Relaxed surfaces of TiP2O7 (P21/c)

Miller indices refer to the conventional cell with roughly a = 5.1 Å, b = 12.5 Å, c = 9.5 Å, beta = 121.2°. A slab's termination, or an adsorbate's site, needn't be the most stable one. Unless it was free, the lattice is the bulk crystal's, which may come from another functional.

A (11-1) slab (56 O, 16 P and 8 Ti atoms), relaxed in r2SCAN with the first 34 atoms held:
80
Lattice="8.1416 0 0 -0.0802 13.5037 0 0 0 24.3433" pbc="T T F"
O 0.595 4.121 8.969
Ti 6.882 3.538 9.172
O 5.034 3.043 9.347
P 1.606 5.149 9.44
O 7.467 1.736 9.621
O 2.818 1.904 9.584
O 3.005 4.4 9.601
O 4.785 8.46 9.689
P 5.637 12.422 9.651
O 1.293 8.556 9.832
O 4.626 13.488 10.027
O 5.304 11.075 10.252
O 7.036 12.848 10.287
Ti 2.851 0.262 10.579
P 7.686 0.757 10.756
O 1.273 5.699 10.808
O 7.219 9.21 10.794
O 1.003 0.496 11.048
O 6.949 4.007 11.034
P 0.535 8.949 11.085
Ti 5.37 9.444 11.263
O 1.106 10.362 11.555
O 2.838 12.134 11.59
O 3.516 9.721 11.815
O 6.929 1.15 12.01
O 3.437 1.246 12.153
O 5.217 5.306 12.241
O 0.754 7.97 12.221
P 2.505 10.787 12.191
O 5.403 7.802 12.258
P 6.616 4.557 12.402
O 3.188 6.663 12.495
Ti 1.34 6.168 12.669
O 7.627 5.585 12.873
O 7.163 10.827 6.078
O 0.994 9.111 6.254
O 2.626 0.264 6.553
P 0.316 10.37 6.82
O 1.229 11.634 6.765
Ti 5.436 11.036 6.896
O 3.707 11.542 6.89
P 2.479 12.539 7.323
O 3.365 3.149 7.4
O 6.524 4.753 7.531
O 5.315 9.352 7.464
O 5.089 6.883 7.729
O 7.554 7.177 7.653
O 3.06 8.388 7.787
Ti 1.075 8.079 8.001
P 6.503 6.15 8.166
P 4.487 8.25 8.229
O 0.045 9.921 8.245
O 5.936 12.282 8.152
O 1.743 6.29 8.432
P 3.554 3.065 8.839
O 2.387 12.569 8.849
O 6.541 5.937 9.633
O 1.674 3.755 12.204
P 4.668 6.641 13.003
O 5.758 10.637 12.989
O 6.479 3.415 13.41
P 3.735 1.456 13.613
O -0.046 13.29 13.598
P 1.716 3.551 13.671
O 2.204 10.929 13.69
Ti 7.147 1.625 13.841
O 5.161 1.318 14.055
O 3.132 2.824 14.111
O 0.666 2.528 14.194
O 1.698 4.952 14.302
O 2.905 0.356 14.378
O 4.857 6.558 14.442
P 5.662 10.671 14.515
O 4.438 11.674 14.943
Ti 2.707 12.175 14.945
P 7.826 12.838 15.023
O 6.917 11.57 15.071
O 5.587 9.444 15.287
O 7.224 0.59 15.591
O 0.979 12.383 15.764

A (11-1) slab with H2O added as an adsorbate (2 H, 57 O, 16 P and 8 Ti atoms), relaxed in r2SCAN with the first 24 atoms held:
83
Lattice="8.1416 0 0 -0.0802 13.5037 0 0 0 24.3433" pbc="T T F"
O 7.163 10.827 6.079
O 0.994 9.111 6.254
O 2.626 0.264 6.553
P 0.316 10.37 6.821
O 1.229 11.634 6.766
Ti 5.436 11.036 6.897
O 3.707 11.542 6.891
P 2.479 12.539 7.324
O 3.365 3.149 7.4
O 6.524 4.753 7.531
O 5.315 9.352 7.465
O 5.089 6.883 7.729
O 7.554 7.177 7.654
O 3.06 8.388 7.787
Ti 1.075 8.079 8.002
P 6.503 6.15 8.166
P 4.487 8.25 8.229
O 0.045 9.921 8.246
O 5.936 12.282 8.152
O 1.743 6.29 8.433
P 3.554 3.065 8.84
O 2.387 12.569 8.85
O 0.595 4.121 8.97
O 6.541 5.937 9.633
O 5.045 3.207 9.316
Ti 6.798 3.777 9.313
O 7.36 1.859 9.421
P 1.612 5.138 9.411
O 2.979 1.836 9.56
O 2.973 4.381 9.612
O 4.726 8.411 9.707
P 5.722 12.343 9.714
O 1.143 8.303 9.87
O 4.657 13.349 10.051
O 7.094 12.942 10.214
O 5.534 10.974 10.285
Ti 2.846 0.222 10.418
P 7.698 0.912 10.55
O 1.022 0.653 10.768
O 1.302 5.774 10.763
O 7.156 8.856 11.014
O 6.899 3.936 11.173
P 0.508 8.68 11.205
Ti 5.348 9.226 11.387
O 1.034 10.164 11.499
O 2.596 12.094 11.515
O 7.011 1.374 11.834
O 3.509 9.769 11.83
O 3.401 1.087 12.103
P 2.38 10.733 12.095
O 1.628 3.802 12.19
O 5.114 7.684 12.321
O 0.907 7.793 12.35
P 6.607 4.539 12.54
O 5.181 5.19 12.456
Ti 1.362 5.788 12.612
O 7.599 5.626 12.901
O 3.106 6.36 12.871
O 6.012 10.246 13
P 4.598 6.509 13.217
O 7.796 13.123 13.388
P 3.695 1.312 13.556
O 6.576 3.417 13.571
O 2.084 10.83 13.613
Ti 7.067 1.541 13.702
P 1.694 3.363 13.651
O 5.163 1.263 13.89
O 0.726 2.231 13.989
O 3.154 2.755 13.962
O 4.487 11.852 14.227
P 5.577 10.799 14.321
O 1.55 4.684 14.378
O 2.922 0.349 14.477
O 4.982 6.577 14.617
Ti 2.662 12.046 14.894
P 7.718 12.777 14.862
O 6.81 11.478 15.067
O 5.161 9.655 15.281
O 7.172 0.536 15.454
O 0.872 12.353 15.546
H 4.523 9.95 15.961
O 3.188 11.236 16.448
H 2.534 11.071 17.136

A (11-1) slab with NH3 added as an adsorbate (3 H, 1 N, 56 O, 16 P and 8 Ti atoms), relaxed in r2SCAN with the first 24 atoms held:
84
Lattice="8.1416 0 0 -0.0802 13.5037 0 0 0 24.3433" pbc="T T F"
O 7.163 10.827 6.079
O 0.994 9.111 6.254
O 2.626 0.264 6.553
P 0.316 10.37 6.821
O 1.229 11.634 6.766
Ti 5.436 11.036 6.897
O 3.707 11.542 6.891
P 2.479 12.539 7.324
O 3.365 3.149 7.4
O 6.524 4.753 7.531
O 5.315 9.352 7.465
O 5.089 6.883 7.729
O 7.554 7.177 7.654
O 3.06 8.388 7.787
Ti 1.075 8.079 8.002
P 6.503 6.15 8.166
P 4.487 8.25 8.229
O 0.045 9.921 8.246
O 5.936 12.282 8.152
O 1.743 6.29 8.433
P 3.554 3.065 8.84
O 2.387 12.569 8.85
O 0.595 4.121 8.97
O 6.541 5.937 9.633
O 5.042 3.198 9.322
Ti 6.799 3.775 9.313
O 7.361 1.854 9.428
P 1.612 5.138 9.41
O 2.962 1.837 9.547
O 2.972 4.38 9.613
O 4.727 8.413 9.706
P 5.717 12.341 9.714
O 1.114 8.291 9.871
O 4.656 13.357 10.04
O 7.091 12.936 10.217
O 5.516 10.977 10.286
Ti 2.845 0.228 10.397
P 7.697 0.904 10.556
O 1.022 0.644 10.774
O 1.3 5.769 10.765
O 7.132 8.852 11.038
O 6.909 3.926 11.17
P 0.483 8.674 11.204
Ti 5.331 9.239 11.429
O 0.995 10.176 11.471
O 2.602 12.092 11.498
O 7.012 1.361 11.842
O 3.45 9.728 11.782
P 2.356 10.722 12.036
O 3.423 1.108 12.071
O 1.623 3.793 12.197
O 5.183 5.188 12.426
O 5.099 7.688 12.359
O 0.9 7.8 12.353
P 6.6 4.522 12.539
Ti 1.358 5.784 12.611
O 7.599 5.601 12.913
O 3.1 6.345 12.87
O 5.874 10.293 13.008
P 4.595 6.487 13.224
O 7.814 13.115 13.394
P 3.698 1.312 13.527
O 6.551 3.393 13.561
O 2.066 10.84 13.569
Ti 7.073 1.514 13.712
P 1.688 3.358 13.658
O 5.151 1.228 13.908
O 0.717 2.229 14.003
O 3.149 2.739 13.966
O 2.88 0.328 14.404
O 1.554 4.676 14.39
P 5.542 10.668 14.447
O 4.452 11.802 14.412
O 4.975 6.497 14.626
Ti 2.651 12.043 14.803
P 7.714 12.733 14.862
O 6.827 11.444 15.058
O 5.166 9.618 15.407
O 7.169 0.5 15.455
O 0.882 12.33 15.55
H 3.816 10.256 16.305
N 3.046 10.918 16.563
H 2.222 10.401 16.855
H 3.358 11.464 17.359

A (11-1) slab (56 O, 16 P and 8 Ti atoms), relaxed in r2SCAN with the first 24 atoms held:
80
Lattice="8.1416 0 0 -0.0802 13.5037 0 0 0 24.3433" pbc="T T F"
O 7.163 10.827 6.079
O 0.994 9.111 6.254
O 2.626 0.264 6.553
P 0.316 10.37 6.821
O 1.229 11.634 6.766
Ti 5.436 11.036 6.897
O 3.707 11.542 6.891
P 2.479 12.539 7.324
O 3.365 3.149 7.4
O 6.524 4.753 7.531
O 5.315 9.352 7.465
O 5.089 6.883 7.729
O 7.554 7.177 7.654
O 3.06 8.388 7.787
Ti 1.075 8.079 8.002
P 6.503 6.15 8.166
P 4.487 8.25 8.229
O 0.045 9.921 8.246
O 5.936 12.282 8.152
O 1.743 6.29 8.433
P 3.554 3.065 8.84
O 2.387 12.569 8.85
O 0.595 4.121 8.97
O 6.541 5.937 9.633
O 5.039 3.185 9.33
Ti 6.8 3.774 9.317
O 7.37 1.854 9.445
P 1.612 5.137 9.412
O 2.933 1.838 9.519
O 2.975 4.381 9.612
O 4.75 8.41 9.704
P 5.721 12.346 9.713
O 0.998 8.269 9.877
O 4.663 13.372 10.018
O 7.101 12.934 10.21
O 5.512 10.991 10.305
Ti 2.851 0.236 10.363
P 7.706 0.897 10.566
O 1.032 0.642 10.792
O 1.301 5.755 10.774
O 6.92 3.914 11.173
P 0.425 8.672 11.229
O 7.07 8.887 11.167
O 0.928 10.195 11.449
Ti 5.258 9.277 11.483
O 2.601 12.091 11.451
O 3.346 9.674 11.587
O 7.02 1.33 11.86
P 2.325 10.71 11.937
O 3.507 1.165 11.983
O 1.679 3.763 12.195
O 5.211 5.221 12.391
O 5.053 7.736 12.438
O 0.89 7.798 12.359
P 6.598 4.501 12.544
Ti 1.373 5.76 12.621
O 7.626 5.541 12.95
O 3.104 6.324 12.874
O 5.479 10.457 13.101
P 4.596 6.474 13.249
O 7.8 13.057 13.43
P 3.731 1.258 13.453
O 6.497 3.354 13.549
O 2.131 10.803 13.487
Ti 7.086 1.489 13.728
P 1.715 3.319 13.653
O 5.152 1.122 13.918
O 0.713 2.207 13.977
O 3.146 2.629 13.991
O 2.88 0.151 14.158
O 1.599 4.627 14.397
O 4.975 6.403 14.646
P 5.464 10.501 14.644
Ti 2.535 11.988 14.772
P 7.652 12.69 14.899
O 4.214 11.416 15.109
O 6.677 11.494 15.106
O 5.538 9.263 15.393
O 7.207 0.505 15.48
O 0.832 12.216 15.576
